Relaxed point defects in Ca3Mg5F16 (P2/c)

Each is one defect in a periodic cell, named by the atoms that it adds and removes. Nearby atoms may have rearranged, and its site needn't be the most stable one. Unless it was free, the lattice is the bulk crystal's, which may come from another functional.

One F vacancy (Ca24F127Mg40, charge +1), loosely relaxed in r2SCAN+rVV10:
191
Lattice="0 10.9597 0 -0.3126 5.4798 -10.4191 -19.5868 0 -0.0743" pbc="T T T"
F -15.784 7.917 -10.476
F -15.78 13.374 -10.468
F -1.742 8.168 -10.356
F -1.646 10.917 -10.369
F -1.701 13.656 -10.362
F -1.695 16.354 -10.415
F -18.518 8.278 -10.198
F -8.884 6.131 -10.072
F -9.066 8.862 -10.067
F -8.883 11.605 -10.07
F -9.063 14.342 -10.068
F -13.362 6.134 -9.964
F -13.359 11.614 -9.961
F -13.594 14.385 -9.87
F -4.274 5.98 -9.82
F -13.631 8.907 -9.841
F -4.271 11.453 -9.822
Ca -16.978 9.777 -9.377
Mg -5.566 7.319 -9.316
Mg -5.577 12.79 -9.322
Ca -17.125 15.136 -9.307
Ca -0.378 6.771 -9.174
Mg -10.069 7.392 -9.154
Mg -7.826 10.123 -9.22
Mg -10.065 12.871 -9.154
Mg -7.83 15.611 -9.223
Mg -12.303 10.134 -9.091
Ca -0.272 12.346 -9.118
Mg -12.301 15.615 -9.086
Mg -14.579 7.305 -9.005
Ca -3.019 9.669 -9.006
Mg -14.54 12.828 -8.999
Ca -3.048 15.114 -9.009
F -15.834 5.938 -8.485
F -15.825 11.494 -8.467
F -6.543 14.368 -8.451
F -6.772 6.131 -8.355
F -6.521 8.888 -8.442
F -6.773 11.602 -8.353
F -11.271 6.142 -8.237
F -11.084 8.86 -8.237
F -11.256 11.607 -8.239
F -11.073 14.344 -8.241
F -18.419 13.677 -7.954
F -18.472 5.584 -7.915
F -4.311 7.908 -7.852
F -18.44 10.741 -7.92
F -15.692 14.046 -7.859
F -1.606 5.488 -7.783
F -1.452 8.24 -7.762
F -15.818 8.507 -7.85
F -1.587 11.023 -7.766
F -4.366 13.373 -7.844
F -1.617 13.723 -7.751
F -8.802 4.832 -7.47
F -8.985 7.577 -7.469
F -8.8 10.306 -7.47
F -8.987 13.055 -7.466
F -13.294 10.303 -7.357
F -13.288 4.829 -7.349
F -13.578 7.542 -7.26
F -13.504 13.021 -7.265
F -4.214 4.991 -7.225
F -4.186 10.468 -7.214
Mg -5.505 3.65 -6.715
Mg -5.487 9.133 -6.711
Ca -17.051 12.247 -6.687
Mg -9.987 3.569 -6.553
Ca -19.779 4.088 -6.582
Mg -7.751 6.312 -6.619
Ca -16.903 6.649 -6.624
Mg -9.985 9.046 -6.553
Mg -7.753 11.79 -6.619
Mg -12.237 6.317 -6.486
Mg -12.216 11.781 -6.485
Mg -14.45 3.601 -6.376
Ca -2.948 6.769 -6.403
Mg -14.496 9.123 -6.391
Ca -0.296 9.677 -6.423
Ca -2.962 12.287 -6.392
F -6.451 7.548 -5.854
F -15.781 10.468 -5.901
F -15.733 4.918 -5.819
F -6.698 10.314 -5.751
F -6.465 13.034 -5.846
F -6.702 4.836 -5.747
F -18.335 8.214 -5.701
F -11.182 4.832 -5.644
F -11.003 7.58 -5.639
F -11.174 10.305 -5.639
F -10.995 13.057 -5.637
F -18.338 2.761 -5.303
F -18.363 5.485 -5.298
F -18.418 11.013 -5.302
F -15.603 13.322 -5.261
F -4.285 3.08 -5.24
F -1.499 5.447 -5.187
F -15.618 7.901 -5.239
F -4.282 8.549 -5.24
F -1.538 2.739 -5.137
F -1.572 8.222 -5.148
F -1.545 10.98 -5.129
F -8.911 3.386 -4.862
F -8.727 6.135 -4.867
F -8.908 8.864 -4.863
F -8.726 11.61 -4.866
F -13.209 6.127 -4.751
F -13.201 11.594 -4.756
F -13.438 8.892 -4.661
F -13.429 3.393 -4.641
F -4.114 5.979 -4.617
F -4.147 11.459 -4.618
Mg -5.42 7.311 -4.112
Ca -16.956 9.672 -4.129
Mg -5.43 12.805 -4.11
Ca -16.958 4.151 -4.035
Mg -7.681 4.653 -4.014
Mg -7.675 10.131 -4.014
Mg -12.136 4.65 -3.889
Ca -0.139 6.852 -3.945
Mg -9.91 7.395 -3.949
Mg -12.139 10.125 -3.884
Ca -0.121 12.374 -3.864
Mg -9.909 12.873 -3.947
Ca -2.867 4.18 -3.79
Mg -14.39 7.325 -3.772
Ca -2.895 9.67 -3.784
Mg -14.393 12.772 -3.779
F -15.713 5.993 -3.307
F -15.695 11.437 -3.261
F -6.392 3.413 -3.237
F -6.386 8.888 -3.245
F -6.624 6.127 -3.146
F -6.627 11.611 -3.146
F -10.915 3.382 -3.029
F -11.099 6.135 -3.035
F -10.916 8.861 -3.027
F -11.097 11.609 -3.034
F -18.271 8.198 -2.888
F -18.328 5.436 -2.702
F -15.545 8.57 -2.657
F -18.303 10.915 -2.714
F -4.21 2.414 -2.637
F -18.26 2.704 -2.596
F -15.527 3.046 -2.649
F -1.41 5.507 -2.565
F -4.211 7.888 -2.634
F -1.479 8.224 -2.559
F -1.431 10.997 -2.566
F -1.464 2.772 -2.52
F -8.833 2.095 -2.253
F -8.65 4.83 -2.258
F -8.83 7.575 -2.257
F -8.646 10.308 -2.259
F -13.113 4.836 -2.157
F -13.125 10.315 -2.148
F -13.352 2.062 -2.041
F -4.05 4.988 -2.015
F -13.366 7.552 -2.044
F -4.071 10.465 -2.01
Ca -16.862 1.258 -1.459
Mg -5.343 3.647 -1.505
Ca -16.883 6.819 -1.535
Mg -5.354 9.114 -1.504
Mg -7.595 0.83 -1.407
Mg -7.601 6.306 -1.407
Mg -12.054 0.823 -1.277
Mg -9.831 3.568 -1.34
Mg -12.062 6.314 -1.279
Mg -9.827 9.046 -1.339
Ca -0.055 9.547 -1.348
Ca -2.821 1.29 -1.213
Mg -14.295 3.64 -1.202
Ca -0.037 4.089 -1.245
Ca -2.793 6.77 -1.203
Mg -14.323 9.128 -1.18
F -15.562 5.03 -0.739
F -6.301 2.068 -0.632
F -6.313 7.544 -0.632
F -15.609 10.467 -0.646
F -6.543 4.831 -0.536
F -6.547 10.31 -0.54
F -10.843 2.101 -0.421
F -11.031 4.822 -0.426
F -10.836 7.576 -0.425
F -11.018 10.308 -0.421
F -18.195 8.251 -0.184
F -18.194 5.549 -0.112
F -18.259 10.984 -0.117
F -4.129 3.081 -0.027
F -4.134 8.544 -0.035

One F vacancy (Ca24F127Mg40, charge -1), loosely relaxed in r2SCAN+rVV10:
191
Lattice="0 10.9597 0 -0.3126 5.4798 -10.4191 -19.5868 0 -0.0743" pbc="T T T"
F -1.723 8.2 -10.36
F -4.461 8.565 -10.43
F -1.671 10.929 -10.402
F -1.719 13.67 -10.351
F -1.683 16.38 -10.405
F -8.884 6.128 -10.077
F -9.062 8.862 -10.073
F -8.883 11.61 -10.079
F -9.063 14.341 -10.073
F -13.339 6.129 -9.949
F -13.558 8.879 -9.888
F -4.299 11.458 -9.853
F -13.342 11.612 -9.948
F -13.579 14.363 -9.87
F -4.306 5.97 -9.849
Mg -5.571 7.315 -9.317
Ca -17.181 9.636 -9.255
Mg -5.564 12.8 -9.319
Ca -17.124 15.149 -9.288
Ca -19.823 6.922 -9.153
Mg -10.069 7.389 -9.157
Mg -7.831 10.132 -9.227
Ca -19.856 12.354 -9.183
Mg -10.07 12.869 -9.158
Mg -7.829 15.607 -9.226
Mg -12.309 10.126 -9.085
Mg -12.309 15.608 -9.084
Mg -14.569 7.315 -8.993
Ca -2.999 9.668 -9.018
Mg -14.574 12.789 -8.99
Ca -2.993 15.151 -9.015
F -15.838 11.454 -8.454
F -15.801 5.948 -8.444
F -6.79 6.128 -8.362
F -6.563 8.888 -8.446
F -6.787 11.614 -8.364
F -6.551 14.368 -8.444
F -11.239 6.123 -8.233
F -11.06 8.865 -8.244
F -11.242 11.607 -8.235
F -11.063 14.342 -8.244
F -18.421 13.679 -7.953
F -18.463 5.383 -7.921
F -15.612 8.601 -7.908
F -18.489 10.993 -7.907
F -15.676 14.038 -7.876
F -1.584 5.512 -7.787
F -4.415 7.854 -7.815
F -1.601 11.008 -7.795
F -4.378 13.352 -7.828
F -1.75 8.25 -7.739
F -1.644 13.726 -7.746
F -8.804 4.828 -7.47
F -8.984 7.576 -7.467
F -8.806 10.311 -7.471
F -8.983 13.057 -7.468
F -13.254 4.818 -7.338
F -13.479 7.552 -7.261
F -13.253 10.31 -7.339
F -13.498 13.033 -7.264
F -4.217 4.982 -7.24
F -4.232 10.467 -7.247
Mg -5.485 3.64 -6.713
Ca -17.102 6.814 -6.721
Mg -5.491 9.118 -6.713
Ca -17.05 12.256 -6.69
Mg -9.989 3.568 -6.551
Ca -19.777 4.09 -6.593
Mg -7.75 6.309 -6.62
Mg -9.989 9.048 -6.551
Ca -19.762 9.527 -6.622
Mg -7.749 11.79 -6.621
Mg -12.227 6.305 -6.477
Mg -12.228 11.79 -6.479
Mg -14.494 3.644 -6.389
Ca -2.919 6.775 -6.414
Mg -14.489 9.127 -6.393
Ca -2.918 12.248 -6.413
F -6.706 4.827 -5.757
F -15.755 4.974 -5.846
F -6.482 7.551 -5.83
F -6.71 10.308 -5.756
F -15.731 10.489 -5.838
F -6.472 13.03 -5.837
F -11.161 4.83 -5.623
F -10.983 7.572 -5.637
F -11.162 10.312 -5.624
F -10.983 13.054 -5.639
F -18.345 13.725 -5.356
F -18.409 5.514 -5.309
F -15.605 7.888 -5.28
F -18.347 8.26 -5.289
F -18.386 11.002 -5.309
F -15.599 13.351 -5.269
F -4.3 3.086 -5.222
F -1.513 5.434 -5.176
F -4.308 8.572 -5.219
F -1.512 10.936 -5.178
F -1.565 2.718 -5.145
F -1.577 8.19 -5.129
F -8.904 3.38 -4.862
F -8.727 6.127 -4.865
F -8.907 8.861 -4.86
F -8.726 11.609 -4.866
F -13.417 3.402 -4.663
F -13.186 6.131 -4.735
F -13.42 8.885 -4.658
F -13.183 11.614 -4.735
F -4.141 5.973 -4.631
F -4.141 11.454 -4.638
Ca -16.977 4.194 -4.094
Mg -5.407 7.319 -4.108
Ca -16.971 9.665 -4.088
Mg -5.406 12.797 -4.106
Mg -7.67 4.648 -4.016
Ca -19.698 6.883 -3.989
Mg -7.671 10.128 -4.016
Ca -19.698 12.35 -3.996
Mg -12.155 4.647 -3.873
Mg -9.913 7.388 -3.946
Mg -12.152 10.128 -3.874
Mg -9.912 12.869 -3.946
Ca -2.842 4.183 -3.803
Mg -14.425 7.316 -3.796
Ca -2.832 9.667 -3.816
Mg -14.416 12.797 -3.784
F -15.687 5.976 -3.25
F -6.391 3.408 -3.234
F -6.627 6.131 -3.152
F -6.396 8.888 -3.23
F -15.681 11.453 -3.246
F -6.628 11.611 -3.152
F -10.907 3.384 -3.033
F -11.088 6.125 -3.022
F -10.909 8.862 -3.032
F -11.086 11.605 -3.021
F -18.267 2.713 -2.77
F -15.521 3.089 -2.677
F -18.325 5.441 -2.708
F -18.265 8.191 -2.714
F -15.523 8.562 -2.668
F -18.321 10.919 -2.709
F -4.218 2.392 -2.616
F -1.429 5.521 -2.579
F -4.221 7.874 -2.618
F -1.421 11 -2.58
F -1.482 2.764 -2.544
F -1.482 8.251 -2.531
F -8.825 2.098 -2.259
F -8.646 4.83 -2.262
F -8.827 7.577 -2.258
F -8.649 10.31 -2.262
F -13.34 2.073 -2.065
F -13.111 4.824 -2.132
F -13.347 7.55 -2.06
F -13.11 10.304 -2.131
F -4.059 4.984 -2.03
F -4.056 10.467 -2.037
Ca -16.902 1.293 -1.474
Mg -5.328 3.641 -1.501
Ca -16.898 6.759 -1.465
Mg -5.325 9.126 -1.505
Mg -7.594 0.829 -1.412
Ca -19.622 4.078 -1.371
Mg -7.591 6.311 -1.413
Ca -19.617 9.567 -1.362
Mg -12.076 0.832 -1.27
Mg -9.832 3.57 -1.343
Mg -12.077 6.308 -1.271
Mg -9.834 9.049 -1.343
Ca -2.753 1.293 -1.191
Mg -14.345 3.641 -1.175
Ca -2.763 6.78 -1.203
Mg -14.337 9.116 -1.181
F -15.616 4.978 -0.656
F -15.609 10.456 -0.657
F -6.32 2.071 -0.63
F -6.316 7.554 -0.63
F -6.55 4.829 -0.548
F -6.551 10.308 -0.548
F -10.825 2.093 -0.433
F -11.005 4.835 -0.42
F -10.831 7.575 -0.431
F -11.009 10.31 -0.42
F -18.178 2.753 -0.198
F -18.245 0.029 -0.105
F -15.421 2.367 -0.084
F -18.259 5.518 -0.107
F -15.44 7.869 -0.063
F -18.183 8.239 -0.128
F -4.141 8.569 -0.015

One F vacancy (Ca24F127Mg40, atomic moments summing to 0.2 μB), loosely relaxed in r2SCAN+rVV10:
191
Lattice="0 10.9597 0 -0.3126 5.4798 -10.4191 -19.5868 0 -0.0743" pbc="T T T"
F -15.766 13.359 -10.475
F -1.716 8.194 -10.357
F -1.657 10.923 -10.388
F -1.711 13.669 -10.354
F -1.664 16.395 -10.393
F -8.883 6.129 -10.076
F -9.064 8.862 -10.07
F -8.884 11.608 -10.076
F -9.064 14.342 -10.07
F -13.351 6.129 -9.955
F -13.352 11.61 -9.954
F -13.591 8.892 -9.864
F -13.59 14.372 -9.867
F -4.286 5.978 -9.836
F -4.284 11.457 -9.837
Mg -5.57 7.316 -9.318
Ca -17.107 9.678 -9.3
Mg -5.568 12.797 -9.32
Ca -17.124 15.14 -9.294
Mg -10.067 7.39 -9.155
Mg -7.829 10.129 -9.225
Ca -19.857 12.353 -9.191
Mg -10.067 12.87 -9.155
Mg -7.829 15.608 -9.224
Ca -0.285 6.87 -9.107
Mg -12.304 10.13 -9.087
Mg -12.304 15.609 -9.085
Mg -14.565 7.312 -8.993
Ca -3.016 9.667 -9.014
Mg -14.56 12.8 -8.993
Ca -3.013 15.143 -9.017
F -15.827 5.956 -8.469
F -15.84 11.458 -8.47
F -6.782 6.129 -8.359
F -6.546 8.889 -8.447
F -6.78 11.609 -8.36
F -6.545 14.368 -8.447
F -11.254 6.131 -8.236
F -11.07 8.862 -8.24
F -11.251 11.609 -8.236
F -11.069 14.343 -8.241
F -18.418 13.667 -7.954
F -18.47 5.434 -7.922
F -15.692 8.554 -7.87
F -18.47 10.907 -7.916
F -15.686 14.035 -7.869
F -1.585 5.51 -7.781
F -4.375 7.88 -7.834
F -1.586 11.006 -7.785
F -4.368 13.362 -7.836
F -1.663 8.246 -7.747
F -1.634 13.723 -7.748
F -8.804 4.83 -7.471
F -8.985 7.576 -7.466
F -8.803 10.31 -7.471
F -8.985 13.056 -7.466
F -13.272 4.828 -7.345
F -13.513 7.551 -7.26
F -13.274 10.309 -7.347
F -13.508 13.028 -7.261
F -4.209 4.984 -7.233
F -4.21 10.466 -7.233
Mg -5.492 3.644 -6.714
Ca -17.031 6.754 -6.693
Mg -5.491 9.124 -6.713
Ca -17.046 12.251 -6.69
Mg -9.987 3.569 -6.551
Ca -19.779 4.082 -6.588
Mg -7.75 6.309 -6.619
Mg -9.987 9.049 -6.551
Mg -7.75 11.79 -6.62
Mg -12.227 6.31 -6.481
Ca -0.221 9.574 -6.51
Mg -12.224 11.789 -6.481
Mg -14.482 3.636 -6.386
Ca -2.939 6.774 -6.408
Mg -14.487 9.123 -6.387
Ca -2.939 12.259 -6.404
F -15.765 4.969 -5.858
F -15.764 10.469 -5.867
F -6.702 4.831 -5.753
F -6.467 7.55 -5.841
F -6.704 10.31 -5.754
F -6.466 13.03 -5.841
F -11.171 4.83 -5.631
F -10.992 7.578 -5.636
F -11.171 10.309 -5.631
F -10.991 13.056 -5.636
F -18.337 8.244 -5.398
F -18.391 5.509 -5.313
F -15.608 7.882 -5.264
F -18.402 10.998 -5.312
F -15.606 13.351 -5.266
F -18.341 13.72 -5.34
F -4.29 3.081 -5.231
F -1.503 5.441 -5.181
F -4.292 8.562 -5.229
F -1.509 10.934 -5.173
F -1.554 2.721 -5.143
F -1.563 8.201 -5.138
F -8.907 3.382 -4.861
F -8.727 6.129 -4.866
F -8.908 8.862 -4.861
F -8.727 11.608 -4.866
F -13.43 3.406 -4.654
F -13.196 6.128 -4.743
F -13.431 8.889 -4.655
F -13.195 11.606 -4.743
F -4.127 5.977 -4.625
F -4.133 11.456 -4.628
Ca -16.966 4.178 -4.075
Mg -5.412 7.317 -4.109
Ca -16.966 9.663 -4.097
Mg -5.412 12.798 -4.108
Mg -7.672 4.649 -4.015
Mg -7.672 10.129 -4.015
Mg -12.146 4.648 -3.879
Ca -0.118 6.87 -3.919
Mg -9.911 7.39 -3.946
Mg -12.146 10.128 -3.877
Ca -0.119 12.358 -3.901
Mg -9.91 12.87 -3.946
Ca -2.856 4.185 -3.801
Mg -14.407 7.317 -3.783
Ca -2.859 9.672 -3.798
Mg -14.408 12.791 -3.782
F -15.693 5.978 -3.27
F -15.693 11.452 -3.258
F -6.388 3.409 -3.237
F -6.624 6.129 -3.15
F -6.388 8.889 -3.237
F -6.625 11.61 -3.15
F -10.912 3.382 -3.03
F -11.095 6.13 -3.027
F -10.913 8.862 -3.03
F -11.094 11.608 -3.027
F -18.268 8.2 -2.768
F -18.264 2.712 -2.72
F -15.527 3.074 -2.662
F -18.32 5.441 -2.71
F -15.532 8.562 -2.663
F -18.314 10.921 -2.71
F -4.211 2.402 -2.625
F -1.421 5.517 -2.575
F -4.212 7.882 -2.626
F -1.42 10.999 -2.575
F -1.474 2.768 -2.536
F -1.477 8.241 -2.542
F -8.829 2.096 -2.256
F -8.647 4.83 -2.261
F -8.829 7.576 -2.257
F -8.647 10.31 -2.261
F -13.352 2.069 -2.051
F -13.115 4.83 -2.139
F -13.356 7.55 -2.05
F -13.118 10.31 -2.138
F -4.051 4.984 -2.022
F -4.055 10.465 -2.022
Ca -16.888 1.293 -1.472
Mg -5.334 3.643 -1.505
Ca -16.89 6.782 -1.497
Mg -5.335 9.123 -1.504
Mg -7.593 0.83 -1.41
Ca -19.622 4.087 -1.367
Mg -7.594 6.31 -1.41
Mg -12.066 0.829 -1.273
Mg -9.83 3.569 -1.342
Mg -12.068 6.311 -1.273
Mg -9.83 9.048 -1.341
Ca -0.045 9.565 -1.304
Ca -2.778 1.29 -1.201
Mg -14.325 3.642 -1.183
Ca -2.778 6.776 -1.202
Mg -14.33 9.123 -1.179
F -15.607 4.989 -0.672
F -15.614 10.462 -0.657
F -6.31 2.07 -0.632
F -6.31 7.549 -0.632
F -6.546 4.83 -0.544
F -6.548 10.309 -0.543
F -10.834 2.098 -0.427
F -11.017 4.829 -0.422
F -10.835 7.577 -0.427
F -11.015 10.309 -0.421
F -18.243 0.035 -0.106
F -15.446 2.403 -0.059
F -18.186 2.763 -0.096
F -18.23 5.523 -0.107
F -18.185 8.243 -0.149
F -4.135 3.079 -0.022
F -4.134 8.559 -0.023
